Relaxed point defects in Zn2SiO4 (I-42d)

Each is one defect in a periodic cell, named by the atoms that it adds and removes. Nearby atoms may have rearranged, and its site needn't be the most stable one. Unless it was free, the lattice is the bulk crystal's, which may come from another functional.

One O vacancy (O31Si8Zn16, charge +2), loosely relaxed in r2SCAN:
55
Lattice="0 7.013 -6.4411 7.013 0 -6.4411 -7.013 0 -6.4411" pbc="T T T"
O 0.164 5.729 -17.022
Zn -2.379 5.198 -15.281
O -1.329 6.825 -15.14
Si 0.031 3.477 -14.506
O 3.404 4.843 -13.971
O -3.592 4.855 -13.78
Zn 1.773 5.89 -13.676
O -0.11 2.126 -13.58
O 0.168 4.78 -13.52
Si -3.528 3.511 -12.841
O 4.881 6.918 -12.198
Zn 0.799 1.467 -12.087
Zn -1.113 5.231 -12.109
O -2.146 6.904 -12.14
Zn 5.979 5.32 -12.034
O -2.183 3.594 -11.893
Si 3.534 6.959 -11.276
O -0.057 5.625 -10.503
O -0.163 1.404 -10.447
O 3.55 1.479 -10.444
Zn -1.835 2.403 -10.402
Zn -5.273 4.578 -10.447
O 3.468 5.557 -10.4
O -3.703 5.749 -10.424
O -3.408 1.281 -10.333
Zn 1.712 4.961 -10.065
Si 0.02 0.001 -9.586
O -5.634 3.352 -8.97
O 1.221 3.419 -9.028
O 5.701 3.584 -8.997
Zn -2.482 5.52 -8.999
Zn -4.643 1.681 -8.87
Zn 2.398 1.798 -8.877
O 1.353 7.008 -8.84
O 1.38 0.128 -8.698
O -1.587 3.609 -8.524
Si 0.025 3.501 -7.925
O -3.367 2.05 -7.411
O 3.554 2.178 -7.346
Zn -1.674 0.957 -7.201
Zn 5.18 1.158 -7.237
Si -2.78 3.52 -7.168
Zn 1.799 5.92 -7.236
O -0.054 2.098 -7.117
O 0.17 4.883 -7.094
O -4.856 0.192 -5.844
O 2.148 0.016 -5.696
O -2.018 3.623 -5.747
Zn 1.157 1.706 -5.611
O 2.13 3.398 -5.505
Si -3.54 0.093 -4.878
O -0.117 1.373 -4.164
Zn -1.761 2.472 -4.133
Si -0.068 0.041 -3.243
O -1.383 0.016 -2.288

One Si vacancy (O32Si7Zn16, charge -4), relaxed in r2SCAN:
55
Lattice="0 7.013 -6.4411 7.013 0 -6.4411 -7.013 0 -6.4411" pbc="T T T"
O -0.294 5.255 -16.933
Zn -1.823 5.466 -15.645
O 1.765 6.724 -15.263
Si -0.009 3.456 -14.47
O -3.444 4.879 -13.787
O 3.469 4.865 -13.772
O -0.077 2.043 -13.644
Zn 1.709 5.9 -13.618
O 0.049 4.799 -13.527
O 4.803 6.964 -12.243
Zn 1.111 1.712 -12.144
Zn 5.904 5.303 -12.141
O -2.045 6.934 -12.122
O -2.133 3.447 -11.984
O 2.149 3.468 -11.994
Zn -1.202 5.114 -12.008
Si -3.458 7.003 -11.298
O 0.09 5.642 -10.56
O -3.512 1.422 -10.483
O 0.294 1.75 -10.496
O -3.496 5.589 -10.485
O 3.574 1.362 -10.415
Zn 1.783 4.584 -10.428
O 3.442 5.651 -10.416
Zn -1.538 1.813 -10.107
Zn -5.471 5.199 -10.108
Si 0.001 7.012 -9.664
Zn 1.825 1.545 -9.209
Zn -4.581 1.782 -8.901
O -5.651 3.439 -8.915
O -1.359 3.573 -8.911
Zn -2.432 5.23 -8.9
O -1.759 0.289 -8.821
O 1.424 3.519 -8.844
O 5.589 3.489 -8.84
O -1.369 6.923 -8.769
Si 0.012 3.557 -8.026
Zn 5.113 1.202 -7.322
O -3.468 2.148 -7.332
O 3.444 2.133 -7.345
Zn 1.901 5.812 -7.32
Zn -1.709 1.116 -7.176
O 0.08 4.969 -7.199
O -0.046 2.213 -7.084
Si -3.506 3.507 -6.442
Si 3.506 3.506 -6.443
O -4.801 0.049 -5.801
O 2.047 0.078 -5.681
Zn 1.205 1.899 -5.565
O -2.145 3.543 -5.556
O 2.134 3.568 -5.541
Si 3.461 0.009 -4.859
O -0.087 1.369 -4.117
Zn -1.779 2.431 -3.988
O 1.373 0.088 -2.33

One Si vacancy (O32Si7Zn16, charge -3, atomic moments summing to 0.9 μB), relaxed in r2SCAN:
55
Lattice="0 7.013 -6.4411 7.013 0 -6.4411 -7.013 0 -6.4411" pbc="T T T"
O -0.195 5.355 -17.019
Zn -1.706 5.548 -15.763
O 1.675 6.653 -15.337
Si -0.041 3.495 -14.474
O 3.456 4.864 -13.781
O -0.148 2.09 -13.65
O -3.454 4.87 -13.624
Zn 1.702 5.883 -13.649
O 0.019 4.83 -13.522
Si -3.506 3.505 -12.734
Zn 1.103 1.722 -12.207
Zn 5.912 5.291 -12.205
O 4.806 6.937 -12.232
O -2.047 6.98 -12.133
O 2.145 3.452 -11.99
Zn -1.204 5.161 -11.994
O -2.128 3.468 -11.815
Si 3.459 7.002 -11.299
O 0.198 1.656 -10.58
O -3.549 1.396 -10.472
O -3.463 5.618 -10.471
O 0.099 5.642 -10.53
O 3.547 1.36 -10.376
Zn 1.809 4.596 -10.417
O 3.469 5.652 -10.376
Zn -1.634 2.043 -10.258
Zn -5.375 4.965 -10.262
Si 0.002 7.012 -9.634
Zn 1.708 1.466 -9.325
O -1.672 0.361 -8.896
Zn -4.603 1.787 -8.889
O -5.666 3.445 -8.892
O 1.415 3.421 -8.912
O -1.344 3.568 -8.891
O 5.6 3.592 -8.913
Zn -2.408 5.224 -8.889
O -1.366 6.913 -8.734
Si 0.044 3.518 -8.031
Zn 5.087 1.178 -7.309
O -3.454 2.15 -7.341
Zn 1.93 5.833 -7.308
Zn -1.7 1.131 -7.207
O 3.457 2.141 -7.185
O 0.15 4.922 -7.206
O -0.017 2.182 -7.081
Si -3.506 3.507 -6.444
O -4.803 0.077 -5.792
O 2.05 0.032 -5.692
Zn 1.206 1.85 -5.553
O -2.143 3.561 -5.55
O 2.13 3.543 -5.373
Si -3.457 0.011 -4.858
O -0.097 1.369 -4.088
Zn -1.807 2.416 -3.976
O 1.37 0.098 -2.292

One interstitial O atom (O33Si8Zn16, charge -2), loosely relaxed in r2SCAN:
57
Lattice="0 7.013 -6.4411 7.013 0 -6.4411 -7.013 0 -6.4411" pbc="T T T"
O 0.107 5.613 -16.908
Zn -2.287 5.267 -15.321
O -1.33 6.921 -15.258
Si 0.012 3.454 -14.46
O -3.571 4.768 -13.883
O 3.365 4.93 -13.813
O -0.079 2.081 -13.578
Zn 1.673 5.88 -13.588
O 0.065 4.768 -13.498
O 4.821 6.906 -12.177
Zn -1.219 5.266 -12.06
O -2.172 6.921 -12.132
Zn 1.075 1.685 -11.992
O 2.194 3.386 -11.997
O -2.19 3.562 -11.981
Zn 5.996 5.35 -12.032
Si 3.499 7.001 -11.21
O -0.356 1.414 -10.596
O 0.103 5.633 -10.627
O 1.758 0.478 -10.471
Zn -5.258 4.552 -10.471
Zn 1.754 4.56 -10.47
O -3.608 5.613 -10.479
Zn -1.888 2.47 -10.364
O -3.472 1.348 -10.309
O 3.871 1.412 -10.347
O 3.407 5.633 -10.315
Si 0.185 0.111 -9.687
Si 0.009 7 -9.731
Zn 2.436 1.685 -8.952
O 5.697 3.562 -8.958
O -1.358 3.755 -8.982
O -5.636 3.375 -8.922
O 1.316 3.385 -8.945
Zn -2.489 5.348 -8.911
O -1.312 6.904 -8.763
Zn -4.603 1.688 -8.714
O 1.078 0.285 -8.257
Si -0.04 3.569 -8.037
O -3.252 2.296 -7.452
O 3.589 2.081 -7.364
Zn 1.834 5.88 -7.351
Zn -1.755 0.985 -7.255
Zn 5.261 1.07 -7.251
O -0.256 2.295 -7.053
O 0.142 4.928 -7.128
Si 3.496 3.454 -6.481
Si -3.464 3.57 -6.466
O -4.581 0.286 -6.245
Zn 1.093 1.688 -5.791
O 2.139 0.06 -5.66
O 2.131 3.373 -5.577
O -2.144 3.753 -5.522
Si -3.685 0.111 -4.817
O -0.032 1.346 -4.192
Zn -1.612 2.473 -4.139
O 1.369 0.059 -2.399

One interstitial O atom (O33Si8Zn16, charge -1, atomic moments summing to 0.9 μB), relaxed in r2SCAN:
57
Lattice="0 7.013 -6.4411 7.013 0 -6.4411 -7.013 0 -6.4411" pbc="T T T"
O 0.097 5.623 -16.964
Zn -2.323 5.279 -15.331
O -1.315 6.917 -15.233
Si 0.01 3.488 -14.464
O -3.588 4.806 -13.876
O 3.373 4.891 -13.804
O -0.082 2.112 -13.586
Zn 1.706 5.874 -13.602
O 0.083 4.807 -13.507
O -2.187 6.916 -12.154
O 4.816 6.899 -12.206
Zn -1.183 5.277 -12.051
Zn 5.958 5.32 -12.072
Zn 1.038 1.736 -12.007
O 2.188 3.37 -11.973
O -2.179 3.593 -11.99
Si 3.494 7.003 -11.245
O -0.364 1.386 -10.64
O 0.105 5.643 -10.602
O 1.755 0.481 -10.471
Zn -5.258 4.569 -10.471
Zn 1.754 4.575 -10.47
Zn -1.89 2.479 -10.399
O -3.599 5.624 -10.421
O -3.468 1.35 -10.342
O 3.876 1.387 -10.305
O 3.404 5.642 -10.341
Si 0.113 0.083 -9.72
Si 0.014 7.003 -9.697
O 1.321 3.37 -8.969
O 5.687 3.596 -8.951
O -1.362 3.697 -8.968
Zn 2.473 1.737 -8.938
O -5.643 3.403 -8.933
Zn -2.45 5.32 -8.87
Zn -4.616 1.726 -8.782
O -1.308 6.898 -8.737
O 1.16 0.241 -8.396
Si -0.026 3.531 -8.044
O 3.592 2.112 -7.357
O -3.309 2.231 -7.424
Zn -1.752 1.017 -7.252
Zn 5.262 1.091 -7.251
Zn 1.803 5.873 -7.34
O -0.195 2.231 -7.078
O 0.135 4.89 -7.137
Si -3.478 3.53 -6.458
Si 3.499 3.487 -6.477
O -4.663 0.241 -6.105
O 2.132 0.075 -5.696
Zn 1.109 1.727 -5.718
O 2.139 3.402 -5.567
O -2.141 3.696 -5.536
Si -3.614 0.083 -4.783
O -0.037 1.351 -4.158
Zn -1.613 2.484 -4.102
O 1.377 0.074 -2.363

One interstitial Zn atom (O32Si8Zn17, charge +2), relaxed in r2SCAN:
57
Lattice="0 7.013 -6.4411 7.013 0 -6.4411 -7.013 0 -6.4411" pbc="T T T"
O 0.026 5.698 -16.931
Zn -2.37 5.24 -15.306
O -1.399 6.934 -15.148
Si 0.139 3.538 -14.564
O -3.647 4.877 -13.885
O 0.083 2.171 -13.66
O 3.421 4.826 -13.702
Zn 1.734 5.999 -13.675
O 0.176 4.867 -13.625
Si 3.458 3.427 -12.758
O 4.866 6.904 -12.348
O -4.905 7.01 -12.173
Zn 1.127 1.689 -12.056
O -2.178 3.596 -12.055
Zn -1.072 5.227 -12.13
O -2.191 6.838 -12.143
O 2.113 3.375 -11.875
Zn 5.758 5.149 -11.734
Si -3.549 6.913 -11.233
Zn -5.45 4.658 -10.769
O -0.108 1.363 -10.568
Zn -1.7 2.412 -10.587
O 0.079 5.649 -10.618
O 3.508 5.645 -10.467
O 3.547 1.289 -10.37
O -3.36 1.364 -10.402
Zn 1.761 4.665 -10.421
O -3.72 5.545 -10.346
Si -0.035 0.055 -9.587
O -5.475 3.461 -9.058
Zn -3.436 4.094 -9.12
O -1.507 3.643 -8.995
O 5.775 3.598 -9.014
Zn -4.638 1.592 -8.891
Zn 2.353 1.816 -8.913
O 1.246 3.463 -8.935
O 1.359 6.998 -8.808
O 1.335 0.158 -8.72
Si -0.135 3.494 -8.072
Zn -1.9 5.705 -7.74
O -3.475 2.181 -7.386
O 3.603 2.178 -7.446
Zn 5.341 1.377 -7.28
Zn 1.672 5.857 -7.259
Zn -1.845 1.044 -7.177
O -0.223 2.151 -7.167
O -0.14 4.884 -7.127
Si 3.477 3.527 -6.538
O 2.162 0.138 -5.763
Zn 1.053 1.747 -5.74
O 2.091 3.415 -5.669
O -2.18 3.49 -5.458
Si 3.535 0.025 -4.899
O -0.033 1.381 -4.173
Zn -1.773 2.264 -3.939
Si 0.007 0.004 -3.302
O -1.348 0.103 -2.377

One interstitial Zn atom (O32Si8Zn17, charge +1, atomic moments summing to 0.7 μB), relaxed in r2SCAN:
57
Lattice="0 7.013 -6.4411 7.013 0 -6.4411 -7.013 0 -6.4411" pbc="T T T"
O 0.021 5.698 -16.936
Zn -2.419 5.269 -15.307
O -1.407 6.938 -15.143
Si 0.002 3.531 -14.503
O 3.423 4.763 -13.812
O -3.653 4.9 -13.846
Zn 1.735 5.905 -13.751
O -0.046 2.186 -13.573
O 0.094 4.884 -13.595
Si 3.465 3.411 -12.813
O 4.847 6.792 -12.416
Zn -1.093 5.261 -12.068
O -2.195 6.876 -12.124
Zn 1.089 1.725 -12.049
O -2.187 3.632 -12.022
O 2.109 3.397 -11.933
Zn 5.842 5.131 -11.823
Si 3.527 6.93 -11.406
Si -3.558 6.976 -11.223
O -0.153 1.378 -10.562
Zn -5.423 4.627 -10.631
O 0.108 5.679 -10.587
O -3.352 1.245 -10.492
Zn -1.775 2.421 -10.519
O 3.486 5.577 -10.483
O 3.554 1.356 -10.367
Zn 1.747 4.63 -10.447
O -3.732 5.657 -10.287
Si -0.055 0.057 -9.601
Zn -3.355 4.01 -9.3
Zn -4.562 1.72 -8.97
O -5.675 3.435 -9.014
O 5.643 3.59 -8.962
O -1.353 3.713 -8.963
Zn 2.383 1.78 -8.875
O 1.347 3.455 -8.919
O 1.311 0.155 -8.726
Si -0.016 3.504 -8.037
Zn -1.867 5.589 -7.883
O 3.571 2.176 -7.372
O -3.468 2.089 -7.325
Zn 1.712 5.951 -7.257
Zn -1.791 1.065 -7.165
Zn 5.277 1.301 -7.247
O -0.148 2.155 -7.147
O -0.033 4.905 -7.111
Si 3.465 3.552 -6.493
O 2.148 0.048 -5.821
O -4.916 0.059 -5.71
Zn 1.129 1.718 -5.719
O 2.074 3.441 -5.635
O -2.17 3.506 -5.508
O -0.045 1.389 -4.205
Zn -1.759 2.312 -3.97
Si 0.039 0.047 -3.287
O -1.321 0.105 -2.367
O 1.39 0.092 -2.359

O in place of one Zn atom (O33Si8Zn15, charge +2), loosely relaxed in r2SCAN:
56
Lattice="0 7.013 -6.4411 7.013 0 -6.4411 -7.013 0 -6.4411" pbc="T T T"
O 0.055 5.559 -16.949
Si -0.025 6.948 -16.082
Zn -2.455 5.171 -15.303
O -1.366 6.797 -15.136
Si 0.089 3.642 -14.512
O -3.665 4.848 -13.823
O 3.412 4.846 -13.836
Zn 1.821 5.991 -13.701
O 0.134 4.974 -13.598
O 0.096 2.329 -13.378
O 1.16 2.223 -12.367
O 1.97 3.447 -12.173
O -2.193 6.912 -12.176
O 4.86 6.852 -12.189
Zn 5.929 5.214 -12.072
Zn -1.12 5.291 -12.1
O -4.935 6.919 -12.089
O -2.173 3.638 -11.994
Si 3.517 6.97 -11.264
O 0.053 5.674 -10.581
O -0.241 1.311 -10.459
Zn -1.742 2.438 -10.543
Zn -5.225 4.634 -10.517
O 3.565 1.401 -10.409
Zn 1.687 4.645 -10.406
O 3.375 5.586 -10.385
O -3.337 1.294 -10.331
O -3.601 5.703 -10.272
O -5.603 3.42 -8.968
O 1.329 3.397 -8.993
O -1.373 3.596 -8.985
Zn -4.585 1.738 -8.91
Zn 2.367 1.759 -8.917
Zn -2.354 5.259 -8.876
O 1.351 0.092 -8.763
O 5.685 3.49 -8.835
O -1.347 6.959 -8.735
Si -0.015 3.485 -8.064
O -3.402 2.095 -7.389
O 3.585 2.145 -7.38
Zn -1.748 1.039 -7.248
Zn 5.137 1.018 -7.244
Zn 1.707 5.965 -7.244
O -0.129 2.133 -7.147
O 0.079 4.838 -7.148
Si -3.472 3.464 -6.551
Si 3.476 3.502 -6.463
O 2.164 0.109 -5.728
Zn 1.084 1.75 -5.657
O 2.155 3.376 -5.51
O -2.258 3.601 -5.49
Si -3.548 0.009 -4.818
O -0.105 1.378 -4.15
Zn -1.76 2.39 -4.013
Si -0.007 0.028 -3.239
O 1.353 0.113 -2.332

O in place of one Zn atom (O33Si8Zn15, charge -2), loosely relaxed in r2SCAN:
56
Lattice="0 7.013 -6.4411 7.013 0 -6.4411 -7.013 0 -6.4411" pbc="T T T"
O 0.002 5.663 -16.93
Si -0.018 7.002 -15.977
Zn -2.405 5.214 -15.291
O 1.39 7.01 -15.11
O -1.353 6.813 -15.032
Si 0.152 3.63 -14.649
O 0.538 2.171 -14.007
O -3.633 4.841 -13.847
O 3.505 4.875 -13.757
O 0.137 4.865 -13.598
Zn 1.842 5.871 -13.588
O -0.254 1.672 -12.869
Si 3.501 3.526 -12.803
O -2.125 6.92 -12.184
Zn -1.116 5.228 -12.121
O 4.777 6.882 -12.113
O -2.207 3.603 -12.021
O 2.167 3.569 -11.953
Zn 5.901 5.298 -12.048
O -4.864 6.759 -12.038
Si -3.481 6.966 -11.259
Zn -5.209 4.85 -10.688
Zn -1.645 2.382 -10.595
O 0.045 5.653 -10.594
Zn 1.703 4.582 -10.454
O 3.604 1.338 -10.383
O -3.402 1.383 -10.284
O -3.445 5.645 -10.291
O 3.378 5.664 -10.274
O -0.08 1.408 -10.232
Si 0.011 7.009 -9.673
O -5.56 3.624 -9.183
Zn 2.278 1.723 -8.998
O -1.337 3.589 -8.982
O 1.378 3.453 -8.888
O 5.695 3.567 -8.919
Zn -4.655 1.84 -8.771
Zn -2.328 5.239 -8.804
O -1.322 6.939 -8.735
Si -0.012 3.504 -8.04
O 3.534 2.122 -7.425
O -3.4 2.179 -7.299
Zn 1.716 5.975 -7.26
Zn 5.154 1.041 -7.216
Zn -1.78 1.126 -7.244
O -0.111 2.157 -7.114
O 0.054 4.872 -7.129
Si 3.467 3.485 -6.515
O 2.117 0.111 -5.65
Zn 1.092 1.779 -5.617
O 2.124 3.422 -5.589
O -2.118 3.6 -5.477
Si 3.466 0.012 -4.72
O -0.098 1.365 -4.123
Zn -1.767 2.383 -3.992
O 1.419 0.032 -2.411

O in place of one Zn atom (O33Si8Zn15, charge -4), loosely relaxed in r2SCAN:
56
Lattice="0 7.013 -6.4411 7.013 0 -6.4411 -7.013 0 -6.4411" pbc="T T T"
O -0.035 5.688 -17.017
Zn -2.407 5.27 -15.322
O -1.452 6.989 -15.187
O 1.34 6.983 -15.161
Si -0.12 3.52 -14.639
O -0.232 4.957 -13.864
O -0.179 2.155 -13.815
O -3.626 4.829 -13.836
O 3.657 4.945 -13.631
Zn 1.784 5.763 -13.639
Si 3.363 3.529 -12.595
O 1.765 4.119 -12.514
O -2.145 6.795 -12.244
O -2.169 3.488 -12.073
Zn -1.047 5.14 -12.135
Zn 5.773 5.312 -12.146
O -4.827 6.781 -12.014
Si -3.435 6.715 -11.224
O 3.081 2.965 -10.958
Zn 1.759 4.463 -10.562
Zn -5.356 4.674 -10.615
O 0.081 5.628 -10.593
Zn -1.681 2.337 -10.539
O -0.011 1.411 -10.407
O -3.475 5.271 -10.424
O 3.389 5.735 -10.364
O -3.472 1.441 -10.287
O 3.836 0.775 -10.048
Si -0.04 0.016 -9.612
Si 0 6.965 -9.646
Zn 2.295 1.771 -9.345
O 5.571 3.608 -9.174
O -5.726 3.5 -9.073
O -1.354 3.539 -8.969
O 1.334 3.439 -8.897
Zn -2.408 5.188 -8.8
Zn -4.712 1.854 -8.727
O -1.227 6.752 -8.607
Si -0.026 3.468 -8.02
O 3.537 2.128 -7.502
Zn 5.218 1.133 -7.323
Zn -1.898 1.181 -7.21
O -0.126 2.074 -7.162
O -3.586 2.183 -7.195
Zn 1.724 5.946 -7.225
O 0.108 4.818 -7.096
Si 3.467 3.434 -6.543
O 4.853 0.065 -5.669
O 2.139 0.164 -5.734
O -1.961 3.53 -5.731
Zn 1.006 1.732 -5.619
O 2.115 3.359 -5.606
Si 3.465 0.096 -4.788
O -0.189 1.299 -4.114
Zn -2.019 2.366 -4.103
O 1.397 0.086 -2.348

O in place of one Zn atom (O33Si8Zn15, charge +1, atomic moments summing to 0.9 μB), loosely relaxed in r2SCAN:
56
Lattice="0 7.013 -6.4411 7.013 0 -6.4411 -7.013 0 -6.4411" pbc="T T T"
O 0.039 5.55 -16.961
Si -0.027 6.942 -16.099
Zn -2.454 5.196 -15.331
O -1.378 6.825 -15.163
Si 0.08 3.651 -14.533
O -3.653 4.835 -13.852
O 3.401 4.844 -13.811
Zn 1.805 5.985 -13.717
O 0.122 4.97 -13.601
O 0.034 2.322 -13.44
O 1.164 2.201 -12.407
O 1.956 3.425 -12.17
O -2.178 6.912 -12.176
O 4.845 6.855 -12.202
Zn 5.912 5.212 -12.08
Zn -1.122 5.278 -12.082
O -2.158 3.617 -12.013
O -4.93 6.871 -12.047
Si 3.497 6.981 -11.284
Si -3.528 6.994 -11.246
O -0.268 1.295 -10.494
Zn -1.779 2.449 -10.506
Zn -5.208 4.671 -10.528
O 0.044 5.676 -10.55
O -3.381 1.311 -10.362
O 3.572 1.384 -10.407
Zn 1.676 4.635 -10.394
O 3.359 5.591 -10.406
O -3.538 5.666 -10.277
O -5.603 3.448 -8.98
O 1.322 3.369 -8.991
O -1.382 3.598 -8.963
Zn 2.395 1.737 -8.897
Zn -4.601 1.75 -8.903
O 5.681 3.517 -8.876
O 1.349 0.086 -8.791
Zn -2.337 5.299 -8.816
O -1.327 6.992 -8.688
Si -0.021 3.476 -8.058
O -3.402 2.095 -7.389
O 3.612 2.132 -7.373
Zn -1.747 1.038 -7.247
Zn 5.266 1.113 -7.168
O 0.076 4.837 -7.152
Zn 1.719 5.947 -7.224
O -0.127 2.132 -7.134
Si -3.488 3.457 -6.545
Si 3.489 3.5 -6.477
O 2.138 0.105 -5.74
Zn 1.094 1.765 -5.641
O 2.158 3.399 -5.535
O -2.268 3.591 -5.487
O -0.09 1.379 -4.128
Zn -1.762 2.37 -4.017
Si 0.001 0.032 -3.209
O 1.365 0.107 -2.313

O in place of one Zn atom (O33Si8Zn15, charge -1, atomic moments summing to 0.9 μB), loosely relaxed in r2SCAN:
56
Lattice="0 7.013 -6.4411 7.013 0 -6.4411 -7.013 0 -6.4411" pbc="T T T"
O 0.005 5.616 -16.922
Si -0.031 7.008 -16.041
Zn -2.398 5.222 -15.278
O -1.354 6.84 -15.074
Si 0.122 3.661 -14.603
O -3.619 4.843 -13.832
O 3.488 4.891 -13.765
O 0.58 2.229 -13.722
O 0.134 4.9 -13.58
Zn 1.839 5.923 -13.625
O -0.218 1.431 -13.025
Si 3.5 3.54 -12.809
O -2.12 6.921 -12.187
O -2.117 3.539 -12.084
Zn -1.123 5.247 -12.083
Zn 5.917 5.298 -12.06
O 4.784 6.891 -12.14
O 2.161 3.563 -11.958
O -4.871 6.797 -12.038
Si -3.483 6.964 -11.269
Zn -5.21 4.813 -10.629
O 0.058 5.673 -10.565
Zn -1.689 2.399 -10.522
Zn 1.712 4.596 -10.466
O 3.624 1.318 -10.365
O -0.105 1.375 -10.391
O -3.396 1.389 -10.306
O -3.44 5.62 -10.317
O 3.382 5.677 -10.266
Zn 2.257 1.749 -9.052
O -5.584 3.549 -9.097
O -1.339 3.593 -8.968
O 1.361 3.457 -8.917
Zn -4.583 1.824 -8.796
O 5.68 3.491 -8.842
Zn -2.336 5.237 -8.809
O 1.37 0.025 -8.723
O -1.326 6.948 -8.725
Si -0.006 3.512 -8.034
O 3.474 2.136 -7.433
Zn 4.969 0.987 -7.288
O -3.384 2.194 -7.305
Zn -1.762 1.125 -7.239
Zn 1.74 5.978 -7.248
O -0.095 2.162 -7.114
O 0.073 4.882 -7.136
Si 3.491 3.488 -6.502
O 2.127 0.114 -5.66
Zn 1.105 1.792 -5.619
O 2.173 3.424 -5.54
O -2.124 3.623 -5.474
Si 3.475 0.011 -4.732
O -0.095 1.387 -4.118
Zn -1.766 2.392 -4.016
Si 0.013 0.022 -3.226
O 1.383 0.118 -2.347

O in place of one Zn atom (O33Si8Zn15, charge -3, atomic moments summing to 0.9 μB), relaxed in r2SCAN:
56
Lattice="0 7.013 -6.4411 7.013 0 -6.4411 -7.013 0 -6.4411" pbc="T T T"
O 0.005 5.672 -17.003
Zn -2.432 5.276 -15.339
O -1.43 6.948 -15.178
Si -0.098 3.51 -14.649
O -3.634 4.823 -13.854
O -0.164 2.158 -13.811
O -0.118 4.935 -13.824
O 3.538 4.889 -13.714
Zn 1.749 5.773 -13.646
Si 3.38 3.52 -12.668
O 1.767 4.056 -12.425
O -2.14 6.803 -12.247
O -2.174 3.516 -12.066
Zn -1.054 5.155 -12.137
Zn 5.852 5.318 -12.108
O 4.828 7.009 -12.141
O -4.835 6.811 -12.034
Si -3.447 6.777 -11.248
O 2.979 2.967 -11.055
Zn -5.31 4.677 -10.599
O 0.077 5.626 -10.587
Zn -1.705 2.35 -10.54
Zn 1.726 4.473 -10.488
O -0.072 1.392 -10.441
O -3.477 5.371 -10.389
O 3.359 5.706 -10.37
O -3.473 1.407 -10.313
O 3.831 0.918 -10.132
Si -0.034 0.018 -9.628
Si -0.012 6.972 -9.647
O 5.574 3.626 -9.157
Zn 2.346 1.721 -9.12
O -5.713 3.475 -9.086
O -1.354 3.539 -8.965
O 1.341 3.397 -8.886
Zn -4.703 1.826 -8.752
Zn -2.386 5.19 -8.795
O 1.344 0.009 -8.72
O -1.264 6.78 -8.63
Si -0.029 3.461 -8.015
O 3.555 2.117 -7.474
Zn 5.261 1.128 -7.273
Zn -1.885 1.14 -7.24
O -3.561 2.165 -7.219
Zn 1.725 5.951 -7.224
O -0.147 2.087 -7.134
O 0.102 4.825 -7.112
Si 3.469 3.448 -6.536
O 2.121 0.138 -5.753
O -2.005 3.583 -5.699
Zn 1.021 1.735 -5.614
O 2.123 3.365 -5.6
Si 3.451 0.06 -4.806
O -0.186 1.307 -4.12
Zn -1.945 2.389 -4.126
O 1.383 0.079 -2.35

O in place of one Si atom (O33Si7Zn16, charge -2), loosely relaxed in r2SCAN:
56
Lattice="0 7.013 -6.4411 7.013 0 -6.4411 -7.013 0 -6.4411" pbc="T T T"
O -0.265 5.575 -16.87
O -0.674 6.843 -16.309
O 1.831 6.756 -15.206
O -1.413 6.595 -15.033
Si -0.009 3.466 -14.472
O 3.486 4.844 -13.791
O -0.108 2.05 -13.663
O -3.584 4.879 -13.705
O 0.117 4.758 -13.483
Zn 1.757 5.92 -13.549
O 4.809 6.936 -12.27
O -2.111 6.965 -12.269
Zn 1.084 1.714 -12.156
O 2.213 3.381 -12.066
Zn -1.192 5.219 -12.089
Zn 5.801 5.277 -12.132
O -2.155 3.52 -11.989
Si 3.527 7.006 -11.253
Zn 1.666 4.465 -10.559
O 0.082 5.649 -10.613
O 0.296 2.016 -10.499
Zn -1.557 2.366 -10.491
O -3.467 5.607 -10.542
O 3.559 1.35 -10.438
O 3.399 5.588 -10.431
O -3.263 1.305 -10.299
Zn -5.344 5.198 -9.961
Si 0.017 7.011 -9.706
Zn 1.845 1.586 -9.187
Zn -4.597 1.819 -8.953
O -5.677 3.456 -8.971
O 5.627 3.503 -8.924
O -1.349 3.666 -8.935
Zn 4.453 5.053 -8.892
Zn -2.447 5.311 -8.901
O 1.463 3.61 -8.816
O -1.337 6.929 -8.786
Si 0.02 3.573 -8.053
Zn -1.672 1.089 -7.369
Zn 5.102 1.17 -7.364
O -3.355 2.124 -7.441
O 3.464 2.165 -7.358
Zn 1.755 5.874 -7.3
O -0.037 2.143 -7.231
O 0.064 4.902 -7.088
Si -3.442 3.462 -6.499
Si 3.437 3.476 -6.388
O -4.867 0.063 -5.799
O 2.115 0.136 -5.619
Zn 1.126 1.851 -5.64
O -2.097 3.521 -5.567
O 2.123 3.467 -5.433
Si -3.481 0.008 -4.921
O -0.102 1.353 -4.172
Zn -1.793 2.344 -4.014
O 1.388 0.105 -2.371

O in place of one Si atom (O33Si7Zn16, charge -4), loosely relaxed in r2SCAN:
56
Lattice="0 7.013 -6.4411 7.013 0 -6.4411 -7.013 0 -6.4411" pbc="T T T"
O -0.721 5.762 -16.697
Zn -2.212 5.458 -15.425
O 1.828 6.706 -15.324
Si 0.06 3.466 -14.423
O -3.5 4.914 -13.981
O 3.451 4.901 -13.721
O -0.022 2.055 -13.588
Zn 1.689 5.967 -13.634
O 0.095 4.826 -13.5
Si 3.462 3.549 -12.815
O -2.122 3.459 -12.232
Zn 5.771 5.364 -12.161
O -2.029 6.92 -12.152
Zn 1.114 1.692 -12.061
Zn -1.194 5.106 -11.991
O 2.101 3.481 -11.94
Si -3.416 6.998 -11.293
O -3.537 1.515 -10.541
O -3.357 5.571 -10.485
O 0.059 5.686 -10.549
O 3.326 5.751 -10.484
O 3.615 1.368 -10.437
O 0.31 1.732 -10.399
Zn 1.726 4.63 -10.419
Zn -1.52 1.685 -10.03
Zn -5.245 5.112 -10.026
Zn 1.937 1.581 -9.152
O -1.4 3.569 -8.936
Zn -4.464 1.713 -8.834
O -5.555 3.414 -8.826
O 5.668 3.491 -8.809
O 1.385 3.577 -8.83
Zn -2.388 5.276 -8.813
O -1.369 6.987 -8.762
O -2.063 0.348 -8.721
Si -0.038 3.587 -8.042
O 3.435 2.161 -7.571
Zn 5.152 1.296 -7.333
O -3.476 2.178 -7.225
O -0.027 5.017 -7.238
Zn 1.802 5.808 -7.25
Zn -1.709 1.189 -7.115
O -0.078 2.261 -7.073
Si 3.511 3.519 -6.649
O 4.746 0.036 -5.858
O 2 0.213 -5.758
O -4.793 0.012 -5.75
O 2.18 3.618 -5.726
Zn 1.165 2.03 -5.523
O -2.204 3.626 -5.47
Si 3.399 0.106 -4.921
O 0.143 4.661 -4.433
O -0.077 1.408 -4.111
Zn -1.75 2.482 -3.959
Si 0.002 0.043 -3.21
O 1.368 0.098 -2.309
